Relaxed structures from a DFT study of SiHOC(CF3)(CHC(CF3)(O)) adsorbed on Rh(211)

They can include metastable forms and reference structures, such as a clean host or a free molecule. Learned potentials proposed many of the starting structures, and made any amorphous part.

A slab (C5F6H2O2Rh120Si), relaxed in rev-vdW-DF2 with the first 60 atoms held:
136
Lattice="13.4753 0 0 -2.6951 13.2031 0 0 0 25" pbc="T T F"
Rh 6.738 0 6
Rh -0.27 1.32 6
Rh 6.199 2.641 6
Rh -0.808 3.961 6
Rh 5.66 5.281 6
Rh -1.347 6.601 6
Rh 5.121 7.922 6
Rh -1.887 9.242 6
Rh 4.582 10.562 6
Rh -2.426 11.883 6
Rh 2.156 0.44 6.778
Rh 8.624 1.76 6.778
Rh 1.617 3.081 6.778
Rh 8.085 4.401 6.778
Rh 1.078 5.721 6.778
Rh 7.546 7.042 6.778
Rh 0.539 8.362 6.778
Rh 7.007 9.682 6.778
Rh 0 11.002 6.778
Rh 6.468 12.323 6.778
Rh 11.05 0.88 7.556
Rh 4.043 2.2 7.556
Rh 10.511 3.521 7.556
Rh 3.504 4.841 7.556
Rh 9.972 6.161 7.556
Rh 2.965 7.482 7.556
Rh 9.433 8.802 7.556
Rh 2.426 10.122 7.556
Rh 8.894 11.443 7.556
Rh 1.887 12.763 7.556
Rh 0 0 8.334
Rh 6.468 1.32 8.334
Rh -0.539 2.641 8.334
Rh 5.929 3.961 8.334
Rh -1.078 5.281 8.334
Rh 5.39 6.601 8.334
Rh -1.617 7.922 8.334
Rh 4.851 9.242 8.334
Rh -2.156 10.562 8.334
Rh 4.312 11.883 8.334
Rh 8.894 0.44 9.112
Rh 1.887 1.76 9.112
Rh 8.355 3.081 9.112
Rh 1.347 4.401 9.112
Rh 7.816 5.721 9.112
Rh 0.808 7.042 9.112
Rh 7.277 8.362 9.112
Rh 0.27 9.682 9.112
Rh 6.738 11.002 9.112
Rh -0.269 12.323 9.112
Rh 4.312 0.88 9.89
Rh 10.78 2.2 9.89
Rh 3.773 3.521 9.89
Rh 10.241 4.841 9.89
Rh 3.234 6.161 9.89
Rh 9.702 7.482 9.89
Rh 2.695 8.802 9.89
Rh 9.163 10.122 9.89
Rh 2.156 11.443 9.89
Rh 8.624 12.763 9.89
Rh 6.717 0.001 10.641
Rh 6.176 2.642 10.643
Rh 12.106 6.596 10.65
Rh 4.566 10.54 10.619
Rh 13.191 1.313 10.655
Rh 12.645 3.955 10.657
Rh 5.638 5.281 10.654
Rh 5.104 7.921 10.655
Rh 11.567 9.242 10.653
Rh 11.034 11.88 10.66
Rh 2.136 0.436 11.404
Rh 8.598 1.75 11.397
Rh 1.588 3.069 11.404
Rh 8.058 4.396 11.392
Rh 1.046 5.71 11.396
Rh 7.512 7.048 11.397
Rh 0.503 8.355 11.392
Rh 6.967 9.701 11.436
Rh -0.03 10.998 11.405
Rh 6.446 12.309 11.405
Rh 11.061 0.876 12.176
Rh 4.051 2.193 12.205
Rh 10.519 3.499 12.207
Rh 3.504 4.835 12.18
Rh 9.972 6.159 12.177
Rh 2.959 7.476 12.179
Rh 9.424 8.822 12.18
Rh 2.416 10.12 12.177
Rh 8.876 11.448 12.193
Rh 1.877 12.771 12.189
Rh 0.011 0.005 13.034
Rh 12.928 2.639 13.032
Rh 5.932 3.976 13.03
Rh -1.077 5.283 13.035
Rh 5.385 6.607 13.036
Rh 11.849 7.917 13.027
Rh 4.841 9.242 13.02
Rh 11.313 10.574 13.039
Rh 4.315 11.846 12.954
Rh 6.496 1.363 13.058
Rh 8.896 0.468 13.67
Rh 1.879 1.754 13.71
Rh 8.352 3.127 13.689
Rh 1.333 4.389 13.696
Rh 7.798 5.739 13.691
Rh 0.793 7.039 13.69
Rh 7.252 8.372 13.701
Rh 0.236 9.663 13.692
Rh -0.276 12.332 13.717
Rh 6.651 11.043 13.93
Rh 3.713 3.518 14.447
Rh 10.188 4.864 14.417
Rh 3.173 6.144 14.412
Rh 9.644 7.474 14.409
Rh 2.628 8.774 14.415
Rh 9.116 10.078 14.415
Rh 2.109 11.403 14.433
Rh 4.342 0.868 14.534
Rh 10.739 2.202 14.478
Rh 8.586 12.744 14.477
Si 3.825 13.006 14.922
H 4.415 2.299 15.525
C 6.152 11.797 15.916
O 5.179 12.845 15.963
O 10.178 1.506 16.299
C 7.523 12.227 16.301
C 10.785 0.341 16.464
F 4.438 10.212 16.519
F 6.518 9.606 16.838
C 5.673 10.667 16.844
H 8.082 11.438 16.816
F 12.842 1.456 16.954
C 12.039 0.446 17.352
F 10.083 12.509 17.354
F 5.598 11.104 18.128
F 11.677 0.693 18.634

A slab (C5F6H2O2Rh120Si), relaxed in rev-vdW-DF2 with the first 60 atoms held:
136
Lattice="13.4753 0 0 -2.6951 13.2031 0 0 0 25" pbc="T T F"
Rh 6.738 0 6
Rh -0.27 1.32 6
Rh 6.199 2.641 6
Rh -0.808 3.961 6
Rh 5.66 5.281 6
Rh -1.347 6.601 6
Rh 5.121 7.922 6
Rh -1.887 9.242 6
Rh 4.582 10.562 6
Rh -2.426 11.883 6
Rh 2.156 0.44 6.778
Rh 8.624 1.76 6.778
Rh 1.617 3.081 6.778
Rh 8.085 4.401 6.778
Rh 1.078 5.721 6.778
Rh 7.546 7.042 6.778
Rh 0.539 8.362 6.778
Rh 7.007 9.682 6.778
Rh 0 11.002 6.778
Rh 6.468 12.323 6.778
Rh 11.05 0.88 7.556
Rh 4.043 2.2 7.556
Rh 10.511 3.521 7.556
Rh 3.504 4.841 7.556
Rh 9.972 6.161 7.556
Rh 2.965 7.482 7.556
Rh 9.433 8.802 7.556
Rh 2.426 10.122 7.556
Rh 8.894 11.443 7.556
Rh 1.887 12.763 7.556
Rh 0 0 8.334
Rh 6.468 1.32 8.334
Rh -0.539 2.641 8.334
Rh 5.929 3.961 8.334
Rh -1.078 5.281 8.334
Rh 5.39 6.601 8.334
Rh -1.617 7.922 8.334
Rh 4.851 9.242 8.334
Rh -2.156 10.562 8.334
Rh 4.312 11.883 8.334
Rh 8.894 0.44 9.112
Rh 1.887 1.76 9.112
Rh 8.355 3.081 9.112
Rh 1.347 4.401 9.112
Rh 7.816 5.721 9.112
Rh 0.808 7.042 9.112
Rh 7.277 8.362 9.112
Rh 0.27 9.682 9.112
Rh 6.738 11.002 9.112
Rh -0.269 12.323 9.112
Rh 4.312 0.88 9.89
Rh 10.78 2.2 9.89
Rh 3.773 3.521 9.89
Rh 10.241 4.841 9.89
Rh 3.234 6.161 9.89
Rh 9.702 7.482 9.89
Rh 2.695 8.802 9.89
Rh 9.163 10.122 9.89
Rh 2.156 11.443 9.89
Rh 8.624 12.763 9.89
Rh 6.726 0 10.642
Rh 6.174 2.639 10.649
Rh 12.106 6.595 10.648
Rh 11.572 9.235 10.641
Rh 4.562 10.556 10.649
Rh 11.029 11.896 10.621
Rh 13.189 1.315 10.655
Rh 12.65 3.954 10.655
Rh 5.638 5.276 10.651
Rh 5.099 7.916 10.652
Rh 8.589 1.759 11.394
Rh 1.592 3.058 11.399
Rh 8.055 4.399 11.399
Rh 1.046 5.711 11.392
Rh 7.517 7.034 11.402
Rh 0.507 8.364 11.408
Rh 6.975 9.672 11.402
Rh -0.03 11.009 11.433
Rh 6.446 12.317 11.384
Rh 2.125 0.404 11.451
Rh 11.045 0.882 12.18
Rh 4.042 2.167 12.206
Rh 10.511 3.526 12.178
Rh 3.504 4.828 12.175
Rh 9.975 6.168 12.2
Rh 2.966 7.48 12.178
Rh 9.425 8.792 12.184
Rh 2.418 10.143 12.193
Rh 8.884 11.443 12.171
Rh 1.87 12.764 12.181
Rh 13.458 0.01 13.018
Rh 6.469 1.325 13.022
Rh -0.539 2.642 13.035
Rh 5.93 3.959 13.027
Rh -1.07 5.27 13.034
Rh 5.396 6.601 13.039
Rh 4.849 9.247 13.029
Rh 11.309 10.596 12.962
Rh 4.317 11.898 12.993
Rh -1.579 7.888 13.057
Rh 8.873 0.442 13.685
Rh 1.877 1.756 13.707
Rh 8.341 3.087 13.692
Rh 1.34 4.388 13.693
Rh 7.798 5.722 13.703
Rh 0.825 7.005 13.7
Rh 7.264 8.346 13.706
Rh 0.29 9.652 13.715
Rh 6.692 11.014 13.686
Rh -0.395 12.291 14.041
Rh 10.718 2.196 14.412
Rh 3.719 3.515 14.413
Rh 10.184 4.819 14.445
Rh 3.199 6.128 14.415
Rh 2.664 8.74 14.412
Rh 9.082 10.115 14.404
Rh 8.541 12.772 14.404
Rh 4.322 0.944 14.465
Rh 9.712 7.496 14.531
Rh 2.189 11.367 14.45
Si 11.29 9.313 14.917
H 10.334 6.211 15.531
C -1.197 11.549 16.041
O 2.325 12.813 16.019
O -1.311 10.174 16.14
C 0.023 12.279 16.14
C 1.423 11.838 16.298
H 2.584 0.108 16.495
F 0.247 0.362 16.5
F 9.924 11.683 16.651
C -2.326 12.256 16.81
F 1.172 9.758 17.445
F 3.143 10.702 17.492
C 1.817 10.945 17.475
F -2.056 12.18 18.138
F 1.495 11.553 18.648

A slab (C5F6H2O2Rh120Si), relaxed in rev-vdW-DF2 with the first 60 atoms held:
136
Lattice="13.4753 0 0 -2.6951 13.2031 0 0 0 25" pbc="T T F"
Rh 6.738 0 6
Rh -0.27 1.32 6
Rh 6.199 2.641 6
Rh -0.808 3.961 6
Rh 5.66 5.281 6
Rh -1.347 6.601 6
Rh 5.121 7.922 6
Rh -1.887 9.242 6
Rh 4.582 10.562 6
Rh -2.426 11.883 6
Rh 2.156 0.44 6.778
Rh 8.624 1.76 6.778
Rh 1.617 3.081 6.778
Rh 8.085 4.401 6.778
Rh 1.078 5.721 6.778
Rh 7.546 7.042 6.778
Rh 0.539 8.362 6.778
Rh 7.007 9.682 6.778
Rh 0 11.002 6.778
Rh 6.468 12.323 6.778
Rh 11.05 0.88 7.556
Rh 4.043 2.2 7.556
Rh 10.511 3.521 7.556
Rh 3.504 4.841 7.556
Rh 9.972 6.161 7.556
Rh 2.965 7.482 7.556
Rh 9.433 8.802 7.556
Rh 2.426 10.122 7.556
Rh 8.894 11.443 7.556
Rh 1.887 12.763 7.556
Rh 0 0 8.334
Rh 6.468 1.32 8.334
Rh -0.539 2.641 8.334
Rh 5.929 3.961 8.334
Rh -1.078 5.281 8.334
Rh 5.39 6.601 8.334
Rh -1.617 7.922 8.334
Rh 4.851 9.242 8.334
Rh -2.156 10.562 8.334
Rh 4.312 11.883 8.334
Rh 8.894 0.44 9.112
Rh 1.887 1.76 9.112
Rh 8.355 3.081 9.112
Rh 1.347 4.401 9.112
Rh 7.816 5.721 9.112
Rh 0.808 7.042 9.112
Rh 7.277 8.362 9.112
Rh 0.27 9.682 9.112
Rh 6.738 11.002 9.112
Rh -0.269 12.323 9.112
Rh 4.312 0.88 9.89
Rh 10.78 2.2 9.89
Rh 3.773 3.521 9.89
Rh 10.241 4.841 9.89
Rh 3.234 6.161 9.89
Rh 9.702 7.482 9.89
Rh 2.695 8.802 9.89
Rh 9.163 10.122 9.89
Rh 2.156 11.443 9.89
Rh 8.624 12.763 9.89
Rh 11.042 11.881 10.645
Rh 13.185 1.315 10.65
Rh 6.176 2.638 10.651
Rh 12.647 3.956 10.651
Rh 5.638 5.277 10.651
Rh 12.109 6.599 10.651
Rh 5.098 7.911 10.652
Rh 11.57 9.242 10.654
Rh 4.564 10.562 10.652
Rh 4.019 13.197 10.654
Rh 2.128 0.43 11.394
Rh 8.591 1.748 11.394
Rh 1.585 3.071 11.39
Rh 8.052 4.395 11.391
Rh 1.046 5.718 11.39
Rh 7.508 7.043 11.398
Rh 0.511 8.363 11.4
Rh 6.973 9.681 11.405
Rh -0.022 10.996 11.4
Rh 6.44 12.311 11.398
Rh 11.049 0.874 12.177
Rh 4.038 2.19 12.181
Rh 10.507 3.521 12.175
Rh 3.498 4.848 12.175
Rh 9.97 6.164 12.175
Rh 2.95 7.501 12.205
Rh 9.428 8.808 12.178
Rh 2.423 10.128 12.214
Rh 8.892 11.438 12.172
Rh 1.884 12.746 12.207
Rh 13.461 0.004 13.031
Rh 6.472 1.328 13.017
Rh 12.933 2.643 13.033
Rh 5.928 3.962 13.035
Rh 12.393 5.28 13.034
Rh 5.393 6.593 13.028
Rh -1.618 7.923 13.03
Rh 4.827 9.226 13.044
Rh -2.159 10.571 13.046
Rh 4.308 11.904 13.012
Rh 8.89 0.443 13.695
Rh 1.868 1.757 13.688
Rh 8.343 3.082 13.69
Rh 1.327 4.395 13.685
Rh 7.806 5.715 13.692
Rh 0.786 7.022 13.687
Rh 7.284 8.347 13.716
Rh 0.245 9.681 13.692
Rh -0.305 12.335 13.696
Rh 6.717 11.013 13.796
Rh 4.252 0.905 14.414
Rh 10.727 2.196 14.411
Rh 3.706 3.513 14.405
Rh 10.185 4.828 14.413
Rh 3.18 6.114 14.412
Rh 9.659 7.464 14.412
Rh 9.127 10.113 14.42
Rh 8.57 12.757 14.418
Rh 2.661 8.744 14.466
Rh 2.149 11.49 14.514
Si 5.232 9.869 15.252
H 5.86 8.89 16.205
C 3.263 11.579 16.294
F 7.539 0.187 16.356
O 2.034 8.8 16.448
O 4.297 10.68 16.41
C 1.906 11.2 16.666
F 5.45 0.683 16.811
C 1.453 9.862 16.825
C 3.713 12.909 16.909
F -0.569 8.612 17.055
H 1.275 11.976 17.102
C 0.128 9.634 17.588
F -0.665 10.732 17.577
F 3.954 12.75 18.232
F 0.393 9.329 18.882
